Relaxed structures: I41/amd WB(001) on Pbcn Mo2C(111)

10 cells of WB(001) on 2 of Mo2C(111), with [2-10] along [10-1]; the film is strained by +2.8% and −2.1% in the plane and −0.1% along its normal. The learned potential PET-MAD placed the film on the substrate, for up to three pairs of terminations. DFT then relaxed up to 6 Å on each side of the interface, with the rest of the substrate held and the rest of the film rigid, and the same atoms of each slab alone.

The interface (60 B, 32 C, 64 Mo and 60 W atoms), relaxed in r2SCAN+rVV10:
216
Lattice="7.0287 0 0 0.6869 13.9699 0 0 0 38.4" pbc="T T F"
Mo 6.858 2.314 7.347
Mo 3.688 9.299 7.347
C 0.022 0.194 7.357
C 3.88 7.178 7.357
Mo 2.11 0.304 7.522
C 5.54 3.854 7.489
Mo 5.968 7.289 7.522
C 2.369 10.839 7.489
Mo 5.05 0.101 7.957
Mo 1.879 7.086 7.957
C 3.545 1.608 8.101
Mo 4.08 5.192 8.124
C 7.402 8.593 8.101
Mo 0.909 12.177 8.124
C 1.997 5.015 8.168
C 5.855 12 8.168
Mo 6.957 5.028 8.498
Mo 3.786 12.013 8.498
Mo 2.075 2.986 8.69
Mo 5.933 9.971 8.69
Mo 4.972 2.689 9.2
Mo 1.802 9.674 9.2
Mo 0.218 0.824 9.521
Mo 4.076 7.809 9.521
Mo 3.099 0.556 10.037
Mo 6.957 7.541 10.037
Mo 2.129 5.606 10.313
Mo 5.987 12.591 10.313
C 1.654 2.014 10.493
C 7.08 5.465 10.511
C 5.512 8.999 10.493
C 3.909 12.45 10.511
Mo 4.988 5.305 10.699
Mo 1.818 12.29 10.699
Mo 0.214 3.433 11.08
Mo 4.072 10.418 11.08
C 5.165 3.28 11.25
C 1.994 10.264 11.25
C 3.583 6.79 11.28
C 7.441 13.775 11.28
Mo 3.092 3.183 11.495
Mo 6.95 10.167 11.495
Mo 5.301 1.25 11.771
Mo 2.13 8.235 11.771
Mo 1.189 0.937 12.258
Mo 5.046 7.922 12.258
Mo 7.214 6.069 12.519
Mo 4.043 13.053 12.519
Mo 6.976 12.746 13.034
Mo 3.099 5.762 13.065
Mo 5.301 3.84 13.282
Mo 2.155 10.83 13.279
C 4.805 0.19 13.529
C 3.21 3.678 13.526
C 7.102 10.685 13.524
C 1.637 7.164 13.554
Mo 1.113 3.551 13.746
Mo 5.003 10.527 13.713
Mo 7.267 8.667 14.047
Mo 3.372 1.668 14.081
C 1.289 1.524 14.321
C 6.75 5.054 14.293
C 5.167 8.506 14.258
C 3.591 12.026 14.296
Mo 6.217 1.401 14.503
Mo 3.062 8.369 14.522
Mo 5.269 6.447 14.77
Mo 2.107 13.425 14.829
Mo 5.131 13.051 15.279
Mo 1.174 6.15 15.393
Mo 3.287 4.336 15.52
Mo 7.257 11.337 15.521
Mo 6.25 4.037 16.04
Mo 3.191 10.991 16.055
Mo 5.477 9.001 16.243
Mo 1.41 2.03 16.325
C 3.281 8.875 16.447
C 6.322 1.883 16.459
C 4.783 5.512 16.543
C 1.71 12.478 16.622
Mo 4.208 1.671 16.77
Mo 1.178 8.721 16.85
C 6.761 10.24 17.211
C 5.11 13.695 17.244
Mo 3.364 6.935 17.287
Mo 7.251 13.925 17.331
C 2.794 3.118 17.381
C 1.279 6.774 17.604
Mo 6.207 6.646 17.679
Mo 1.372 4.607 17.785
Mo 3.131 13.451 17.904
Mo 5.573 11.799 17.981
Mo 4.256 4.283 18.104
Mo 1.35 11.068 18.135
Mo 6.335 2.724 18.323
Mo 3.94 9.528 18.291
B 6.57 13.331 19.629
W 1.354 7.107 19.735
B 3.554 7.838 19.686
B 3.155 0.819 19.768
B 0.749 9.279 19.777
B 2.086 5.023 19.877
B 6.265 6.483 19.897
B 5.048 10.63 19.883
B 2.335 12.048 19.871
B 4.851 3.575 20.015
B 0.48 2.275 20.074
W 0.992 0.182 20.221
W 2.621 2.927 20.311
W 6.964 4.43 20.31
W 4.173 5.798 20.302
W 5.65 8.534 20.324
W 5.281 1.42 20.352
W 7.152 11.303 20.439
W 4.445 12.735 20.372
W 2.8 9.927 20.451
W 1.982 5.098 22.139
W 3.14 0.847 22.151
W 0.42 2.255 22.224
W 4.747 3.641 22.194
W 6.299 6.462 22.176
W 3.482 7.837 22.153
W 0.759 9.185 22.177
W 5.022 10.635 22.191
W 2.293 12.075 22.183
W 6.6 13.418 22.154
B 1.012 0.167 22.837
B 5.296 1.542 22.836
B 2.575 2.979 22.785
B 6.879 4.359 22.831
B 4.145 5.75 22.809
B 5.618 8.526 22.808
B 4.449 12.734 22.847
B 1.375 7.138 22.88
B 2.892 9.942 22.866
B 7.193 11.3 22.856
B 6.677 0.852 23.913
B 3.932 2.255 23.891
B 1.214 3.672 23.887
B 5.501 5.055 23.893
B 2.751 6.446 23.895
B 7.016 7.832 23.916
B 4.269 9.227 23.902
B 1.527 10.623 23.906
B 5.816 12.031 23.902
B 3.078 13.44 23.91
W 4.534 0.161 24.585
W 1.81 1.57 24.595
W 6.073 2.949 24.607
W 3.346 4.354 24.579
W 0.61 5.744 24.606
W 4.878 7.14 24.588
W 2.14 8.532 24.601
W 6.405 9.92 24.589
W 3.68 11.339 24.598
W 0.925 12.724 24.595
W 6.681 0.855 26.365
W 3.938 2.252 26.365
W 1.195 3.649 26.365
W 5.481 5.046 26.365
W 2.738 6.443 26.365
W 7.024 7.84 26.365
W 4.281 9.237 26.365
W 1.538 10.634 26.365
W 5.824 12.031 26.365
W 3.082 13.428 26.365
B 4.538 0.157 27.05
B 1.795 1.554 27.05
B 6.081 2.951 27.05
B 3.338 4.348 27.05
B 0.595 5.745 27.05
B 4.881 7.142 27.05
B 2.139 8.539 27.05
B 6.424 9.936 27.05
B 3.682 11.333 27.05
B 0.939 12.73 27.05
B 1.023 0.158 28.14
B 5.309 1.555 28.14
B 2.566 2.952 28.14
B 6.852 4.349 28.14
B 4.109 5.746 28.14
B 1.366 7.143 28.14
B 5.652 8.54 28.14
B 2.91 9.937 28.14
B 7.196 11.334 28.14
B 4.453 12.731 28.14
W 3.168 0.856 28.773
W 0.425 2.253 28.773
W 4.711 3.65 28.773
W 1.968 5.047 28.773
W 6.254 6.444 28.773
W 3.511 7.841 28.773
W 0.769 9.238 28.773
W 5.055 10.635 28.773
W 2.312 12.032 28.773
W 6.598 13.429 28.773
W 1.02 0.155 30.589
W 5.306 1.552 30.589
W 2.564 2.949 30.589
W 6.849 4.346 30.589
W 4.107 5.743 30.589
W 1.364 7.14 30.589
W 5.65 8.537 30.589
W 2.907 9.934 30.589
W 7.193 11.331 30.589
W 4.45 12.728 30.589
B 3.164 0.854 31.078
B 0.421 2.251 31.078
B 4.707 3.648 31.078
B 1.964 5.045 31.078
B 6.25 6.442 31.078
B 3.507 7.839 31.078
B 0.765 9.236 31.078
B 5.051 10.633 31.078
B 2.308 12.03 31.078
B 6.594 13.427 31.078

The strained slab of I41/amd WB(001) alone (60 B and 60 W atoms), relaxed in r2SCAN+rVV10:
120
Lattice="7.0287 0 0 0.6869 13.9699 0 0 0 25.6" pbc="T T F"
B 3.243 0.83 7.234
B 0.5 2.227 7.234
B 4.786 3.624 7.234
B 2.044 5.021 7.234
B 6.33 6.418 7.234
B 3.587 7.815 7.234
B 0.844 9.212 7.234
B 5.13 10.609 7.234
B 2.387 12.006 7.234
B 6.673 13.403 7.234
W 1.1 0.132 7.675
W 5.386 1.528 7.675
W 2.643 2.926 7.675
W 6.929 4.322 7.675
W 4.187 5.72 7.675
W 1.444 7.117 7.675
W 5.73 8.514 7.675
W 2.987 9.911 7.675
W 7.273 11.307 7.675
W 4.53 12.704 7.675
W 3.243 0.83 9.505
W 0.5 2.227 9.505
W 4.786 3.624 9.505
W 2.043 5.021 9.505
W 6.329 6.418 9.505
W 3.587 7.815 9.505
W 0.844 9.212 9.505
W 5.13 10.609 9.505
W 2.387 12.006 9.505
W 6.673 13.403 9.505
B 1.1 0.132 10.151
B 5.386 1.529 10.151
B 2.643 2.926 10.151
B 6.929 4.323 10.151
B 4.186 5.72 10.151
B 1.444 7.117 10.151
B 5.73 8.514 10.151
B 2.987 9.911 10.151
B 7.273 11.307 10.151
B 4.53 12.704 10.151
B 6.757 0.83 11.231
B 4.015 2.227 11.232
B 1.272 3.624 11.232
B 5.558 5.021 11.232
B 2.815 6.418 11.231
B 7.101 7.815 11.231
B 4.358 9.212 11.232
B 1.616 10.609 11.232
B 5.902 12.006 11.232
B 3.159 13.403 11.231
W 4.615 0.132 11.912
W 1.872 1.529 11.912
W 6.158 2.926 11.912
W 3.415 4.323 11.912
W 0.672 5.72 11.912
W 4.958 7.117 11.912
W 2.215 8.514 11.912
W 6.501 9.911 11.912
W 3.758 11.308 11.912
W 1.016 12.705 11.912
W 6.758 0.83 13.684
W 4.015 2.227 13.684
W 1.272 3.624 13.684
W 5.558 5.021 13.684
W 2.815 6.418 13.684
W 7.101 7.815 13.684
W 4.358 9.212 13.684
W 1.616 10.609 13.684
W 5.902 12.006 13.684
W 3.159 13.403 13.684
B 4.615 0.132 14.369
B 1.872 1.529 14.369
B 6.158 2.926 14.369
B 3.415 4.323 14.369
B 0.672 5.72 14.369
B 4.958 7.117 14.369
B 2.216 8.514 14.369
B 6.502 9.911 14.369
B 3.759 11.308 14.369
B 1.016 12.705 14.369
B 1.1 0.132 15.459
B 5.386 1.529 15.459
B 2.643 2.926 15.459
B 6.929 4.324 15.459
B 4.186 5.721 15.459
B 1.444 7.117 15.459
B 5.73 8.514 15.459
B 2.987 9.912 15.459
B 7.273 11.309 15.459
B 4.53 12.705 15.459
W 3.245 0.831 16.092
W 0.502 2.228 16.092
W 4.788 3.625 16.092
W 2.046 5.022 16.092
W 6.331 6.419 16.092
W 3.589 7.816 16.092
W 0.846 9.213 16.092
W 5.132 10.61 16.092
W 2.389 12.007 16.092
W 6.675 13.404 16.092
W 1.098 0.13 17.908
W 5.384 1.527 17.908
W 2.641 2.924 17.908
W 6.927 4.321 17.908
W 4.184 5.718 17.908
W 1.441 7.115 17.908
W 5.727 8.512 17.908
W 2.984 9.909 17.908
W 7.27 11.306 17.908
W 4.527 12.703 17.908
B 3.241 0.829 18.397
B 0.498 2.225 18.397
B 4.784 3.623 18.397
B 2.041 5.019 18.397
B 6.327 6.417 18.397
B 3.585 7.814 18.397
B 0.842 9.21 18.397
B 5.128 10.607 18.397
B 2.385 12.004 18.397
B 6.671 13.402 18.397

The interface (60 B, 32 C, 64 Mo and 60 W atoms), relaxed in r2SCAN+rVV10:
216
Lattice="7.0287 0 0 0.6869 13.9699 0 0 0 38.4" pbc="T T F"
Mo 4.126 2.591 7.176
Mo 0.956 9.576 7.176
Mo 6.884 2.232 7.695
Mo 3.713 9.217 7.695
C 0.075 0.135 7.783
C 5.553 3.864 7.798
C 3.933 7.12 7.783
C 2.382 10.849 7.798
Mo 2.105 0.344 7.918
Mo 5.963 7.329 7.918
Mo 5.081 0.103 8.309
Mo 1.91 7.088 8.309
Mo 4.033 5.161 8.5
Mo 0.862 12.146 8.5
C 1.956 5.043 8.569
C 5.814 12.028 8.569
C 3.573 1.562 8.751
C 7.431 8.547 8.751
Mo 6.942 4.963 8.899
Mo 3.771 11.948 8.899
Mo 2.062 3.029 9.11
Mo 5.92 10.014 9.11
Mo 5.081 2.704 9.714
Mo 1.91 9.69 9.714
Mo 0.227 0.842 9.949
Mo 4.085 7.827 9.949
Mo 3.088 0.539 10.496
Mo 6.946 7.524 10.496
Mo 2.13 5.603 10.731
Mo 5.988 12.588 10.731
C 1.654 2.018 10.935
C 7.081 5.456 10.931
C 5.512 9.003 10.935
C 3.91 12.44 10.931
Mo 4.995 5.32 11.13
Mo 1.825 12.305 11.13
Mo 0.213 3.439 11.507
Mo 4.071 10.425 11.507
C 5.162 3.301 11.728
C 3.578 6.792 11.709
C 1.991 10.286 11.728
C 7.436 13.777 11.709
Mo 3.083 3.185 11.938
Mo 6.941 10.17 11.938
Mo 5.297 1.244 12.205
Mo 2.127 8.229 12.205
Mo 1.189 0.937 12.698
Mo 5.046 7.922 12.698
Mo 7.214 6.069 12.959
Mo 4.043 13.053 12.959
Mo 6.982 12.752 13.448
Mo 3.122 5.776 13.49
Mo 5.335 3.834 13.731
Mo 2.147 10.819 13.733
C 7.062 10.669 13.94
C 4.83 0.203 13.955
C 3.226 3.704 13.973
C 1.654 7.192 13.982
Mo 4.967 10.487 14.149
Mo 1.142 3.531 14.175
Mo 3.402 1.685 14.503
Mo 7.261 8.67 14.51
C 6.781 5.017 14.742
C 1.311 1.511 14.771
C 5.181 8.504 14.793
C 3.599 11.968 14.755
Mo 6.236 1.44 14.954
Mo 3.058 8.386 15.026
Mo 5.298 6.441 15.145
Mo 2.133 13.42 15.16
Mo 5.082 13.083 15.679
Mo 1.206 6.149 15.767
Mo 7.216 11.393 15.876
Mo 3.324 4.324 15.978
Mo 6.357 3.967 16.519
Mo 3.16 10.944 16.535
Mo 1.397 2.01 16.796
Mo 5.297 8.986 16.824
C 4.775 5.523 16.888
C 1.609 12.564 16.932
C 6.371 1.907 17.034
Mo 4.324 1.694 17.111
C 3.26 8.905 17.109
Mo 1.206 8.726 17.238
C 6.747 10.19 17.54
C 5.125 13.703 17.666
Mo 3.378 6.929 17.829
C 2.88 3.063 17.854
Mo 6.249 6.627 17.904
C 1.293 6.722 17.931
Mo 6.477 0.033 17.986
Mo 3.107 13.556 18.022
Mo 1.476 4.606 18.08
Mo 5.396 11.654 18.208
Mo 4.59 4.201 18.446
Mo 1.16 11.282 18.442
B 0.157 1.652 19.826
W 2.376 2.419 19.884
B 5.898 5.826 19.922
B 0.447 8.77 19.929
B 4.757 10.113 19.944
B 6.389 12.835 19.895
B 2.941 0.306 20.108
B 3.232 7.323 20.058
B 1.642 4.503 20.201
W 1.091 6.65 20.166
B 4.482 3.059 20.261
B 2.067 11.48 20.32
W 5.115 0.992 20.445
W 5.335 8.007 20.369
W 6.605 3.735 20.458
W 2.581 9.397 20.461
W 4.184 12.202 20.522
W 1.496 13.577 20.461
W 3.733 5.245 20.569
W 6.825 10.743 20.647
W 0.137 1.691 22.295
W 1.667 4.488 22.345
W 5.956 5.912 22.264
W 3.188 7.313 22.33
W 0.474 8.643 22.309
W 4.715 10.078 22.321
W 6.307 12.897 22.293
W 2.869 0.352 22.352
W 4.378 3.093 22.39
W 2.007 11.48 22.434
B 5.032 1.018 22.967
B 6.539 3.792 22.95
B 3.812 5.208 23.008
B 1.071 6.572 23.003
B 5.337 7.986 22.955
B 2.593 9.382 22.999
B 6.889 10.759 23.028
B 4.16 12.207 22.996
B 1.424 13.584 23.002
B 2.258 2.411 23.065
B 6.385 0.317 24.034
B 0.876 3.098 24.049
B 5.184 4.505 24.04
B 6.715 7.279 24.03
B 5.52 11.483 24.048
B 3.635 1.706 24.095
B 2.438 5.896 24.059
B 3.967 8.682 24.059
B 1.224 10.062 24.088
B 2.791 12.9 24.08
W 5.787 2.404 24.746
W 0.274 5.192 24.738
W 4.595 6.599 24.741
W 6.109 9.366 24.741
W 4.938 13.582 24.749
W 1.48 1.01 24.769
W 3.032 3.808 24.779
W 1.826 7.977 24.762
W 3.396 10.786 24.767
W 0.611 12.185 24.764
W 6.377 0.306 26.525
W 3.634 1.703 26.525
W 0.891 3.1 26.525
W 5.177 4.497 26.525
W 2.434 5.894 26.525
W 6.72 7.291 26.525
W 3.977 8.688 26.525
W 1.234 10.085 26.525
W 5.52 11.482 26.525
W 2.778 12.879 26.525
B 1.491 1.006 27.21
B 5.777 2.402 27.21
B 3.034 3.799 27.21
B 0.291 5.196 27.21
B 4.577 6.593 27.21
B 1.835 7.99 27.21
B 6.12 9.387 27.21
B 3.378 10.784 27.21
B 0.635 12.181 27.21
B 4.921 13.578 27.21
B 5.005 1.006 28.3
B 2.262 2.403 28.3
B 6.548 3.8 28.3
B 3.805 5.197 28.3
B 1.062 6.594 28.3
B 5.348 7.991 28.3
B 2.606 9.388 28.3
B 6.891 10.785 28.3
B 4.149 12.182 28.3
B 1.406 13.579 28.3
W 2.864 0.307 28.933
W 0.121 1.704 28.933
W 4.407 3.102 28.933
W 1.664 4.498 28.933
W 5.95 5.896 28.933
W 3.208 7.293 28.933
W 0.465 8.689 28.933
W 4.751 10.086 28.933
W 2.008 11.483 28.933
W 6.294 12.88 28.933
W 5.002 1.003 30.749
W 2.26 2.4 30.749
W 6.546 3.797 30.749
W 3.803 5.194 30.749
W 1.06 6.591 30.749
W 5.346 7.988 30.749
W 2.603 9.385 30.749
W 6.889 10.782 30.749
W 4.146 12.179 30.749
W 1.403 13.576 30.749
B 2.86 0.305 31.238
B 0.117 1.702 31.238
B 4.403 3.099 31.238
B 1.66 4.496 31.238
B 5.946 5.893 31.238
B 3.203 7.29 31.238
B 0.461 8.687 31.238
B 4.746 10.084 31.238
B 2.004 11.481 31.238
B 6.29 12.878 31.238

The interface (60 B, 32 C, 64 Mo and 60 W atoms), relaxed in r2SCAN+rVV10:
216
Lattice="7.0287 0 0 0.6869 13.9699 0 0 0 38.4" pbc="T T F"
Mo 1.798 4.07 7.208
Mo 5.656 11.055 7.208
Mo 3.946 2.787 7.494
Mo 0.775 9.771 7.494
Mo 6.997 2.372 7.963
Mo 3.826 9.357 7.963
C 0.052 0.264 8.091
C 5.523 3.855 8.106
C 3.91 7.248 8.091
C 2.352 10.84 8.106
Mo 2.095 0.374 8.254
Mo 5.953 7.359 8.254
Mo 5.077 0.156 8.629
Mo 1.906 7.141 8.629
Mo 4.085 5.262 8.781
Mo 0.914 12.247 8.781
C 1.955 5.098 8.949
C 5.812 12.083 8.949
C 3.582 1.587 9.05
C 7.439 8.572 9.05
Mo 6.87 5.016 9.214
Mo 3.7 12.001 9.214
Mo 2.105 3.032 9.556
Mo 5.963 10.017 9.556
Mo 5.071 2.724 10.034
Mo 1.901 9.709 10.034
Mo 0.206 0.863 10.288
Mo 4.064 7.848 10.288
Mo 3.1 0.551 10.824
Mo 6.958 7.536 10.824
Mo 2.132 5.628 11.027
Mo 5.99 12.613 11.027
C 1.637 1.989 11.322
C 7.083 5.464 11.266
C 5.495 8.974 11.322
C 3.912 12.449 11.266
Mo 4.997 5.326 11.458
Mo 1.826 12.311 11.458
Mo 0.208 3.455 11.858
Mo 4.066 10.44 11.858
C 3.581 6.793 12.041
C 7.438 13.778 12.041
C 5.16 3.302 12.052
C 1.99 10.287 12.052
Mo 3.09 3.176 12.29
Mo 6.948 10.161 12.29
Mo 5.285 1.235 12.523
Mo 2.114 8.22 12.523
Mo 1.189 0.937 13.038
Mo 5.046 7.922 13.038
Mo 7.201 6.076 13.287
Mo 4.05 13.041 13.305
Mo 3.126 5.753 13.798
Mo 6.973 12.747 13.805
Mo 5.323 3.821 14.066
Mo 2.149 10.818 14.067
C 4.838 0.221 14.278
C 3.25 3.698 14.345
C 1.659 7.206 14.264
C 7.083 10.682 14.337
Mo 1.164 3.548 14.538
Mo 4.991 10.548 14.539
Mo 3.397 1.677 14.847
Mo 7.212 8.689 14.833
C 6.74 4.998 15.046
C 1.337 1.536 15.105
C 5.161 8.518 15.104
C 3.573 11.993 15.092
Mo 6.291 1.389 15.293
Mo 3.08 8.429 15.263
Mo 5.275 6.438 15.533
Mo 2.102 13.416 15.527
Mo 1.197 6.143 15.958
Mo 5.056 13.18 16.031
Mo 3.41 4.24 16.412
Mo 7.27 11.25 16.376
Mo 6.332 3.989 16.847
Mo 3.116 10.971 16.887
Mo 5.272 8.967 17.143
Mo 1.516 2.059 17.152
C 4.825 5.399 17.284
C 3.148 8.917 17.275
C 1.624 12.389 17.339
C 6.468 2 17.396
Mo 4.41 1.786 17.508
C 1.316 6.75 17.857
Mo 3.393 6.93 17.861
Mo 7.296 13.941 17.891
Mo 1.114 8.832 17.976
C 6.646 10.202 18.105
C 5.211 13.764 18.078
Mo 6.318 6.47 18.237
Mo 3.092 13.561 18.168
Mo 1.631 4.696 18.306
Mo 5.253 11.64 18.266
C 3.074 3.116 18.512
B 3.942 2.357 19.708
B 7.082 7.832 19.934
B 1.618 10.624 19.94
B 6.711 0.873 20.017
B 5.498 5.083 19.984
B 2.712 6.387 19.98
B 4.312 9.266 19.997
W 4.578 0.186 20.16
B 1.112 3.669 20.2
B 5.902 12.047 20.25
B 3.1 13.451 20.23
W 6.505 9.965 20.298
W 1.77 1.585 20.367
W 4.87 7.191 20.433
W 3.686 11.324 20.43
W 1.004 12.732 20.443
W 6.056 2.986 20.456
W 3.32 4.319 20.491
W 2.214 8.527 20.458
W 0.559 5.752 20.608
W 3.94 2.246 22.228
W 6.694 0.87 22.282
W 5.482 5.064 22.309
W 2.777 6.446 22.315
W 7.045 7.883 22.278
W 4.336 9.26 22.336
W 1.551 10.618 22.295
W 3.129 13.471 22.345
W 1.217 3.657 22.37
W 5.838 12.045 22.359
B 6.082 2.964 22.947
B 0.973 12.742 22.942
B 4.564 0.176 22.981
B 1.793 1.561 22.973
B 3.357 4.343 22.978
B 0.616 5.77 23.011
B 4.911 7.164 22.976
B 2.177 8.548 22.96
B 6.451 9.962 22.985
B 3.695 11.346 22.964
B 3.191 0.877 24.036
B 0.43 2.252 24.042
B 4.719 3.648 24.014
B 6.277 6.468 24.035
B 3.541 7.86 24.037
B 0.79 9.257 24.033
B 2.331 12.043 24.018
B 6.624 13.447 24.031
B 1.991 5.066 24.062
B 5.074 10.653 24.06
W 1.031 0.165 24.733
W 5.328 1.575 24.717
W 2.599 2.951 24.727
W 6.857 4.355 24.729
W 4.137 5.756 24.728
W 1.394 7.173 24.729
W 5.682 8.557 24.737
W 2.928 9.948 24.735
W 7.237 11.355 24.735
W 4.471 12.744 24.747
W 3.187 0.871 26.501
W 0.444 2.268 26.501
W 4.73 3.665 26.501
W 1.987 5.062 26.501
W 6.273 6.459 26.501
W 3.531 7.856 26.501
W 0.788 9.253 26.501
W 5.074 10.65 26.501
W 2.331 12.047 26.501
W 6.617 13.444 26.501
B 1.044 0.173 27.187
B 5.33 1.57 27.187
B 2.587 2.967 27.187
B 6.873 4.364 27.187
B 4.131 5.761 27.187
B 1.388 7.158 27.187
B 5.674 8.555 27.187
B 2.931 9.952 27.187
B 7.217 11.349 27.187
B 4.474 12.746 27.187
B 4.558 0.173 28.276
B 1.815 1.57 28.276
B 6.101 2.967 28.276
B 3.359 4.364 28.276
B 0.616 5.761 28.276
B 4.902 7.158 28.276
B 2.159 8.555 28.276
B 6.445 9.952 28.276
B 3.702 11.349 28.276
B 0.959 12.746 28.276
W 6.703 0.872 28.91
W 3.961 2.269 28.91
W 1.218 3.666 28.91
W 5.504 5.063 28.91
W 2.761 6.46 28.91
W 7.047 7.857 28.91
W 4.304 9.254 28.91
W 1.561 10.651 28.91
W 5.847 12.048 28.91
W 3.104 13.445 28.91
W 4.556 0.17 30.726
W 1.813 1.567 30.726
W 6.099 2.964 30.726
W 3.356 4.361 30.726
W 0.613 5.758 30.726
W 4.899 7.155 30.726
W 2.156 8.552 30.726
W 6.442 9.949 30.726
W 3.7 11.346 30.726
W 0.957 12.743 30.726
B 6.699 0.869 31.215
B 3.956 2.266 31.215
B 1.214 3.663 31.215
B 5.499 5.06 31.215
B 2.757 6.457 31.215
B 7.043 7.854 31.215
B 4.3 9.251 31.215
B 1.557 10.648 31.215
B 5.843 12.045 31.215
B 3.1 13.442 31.215
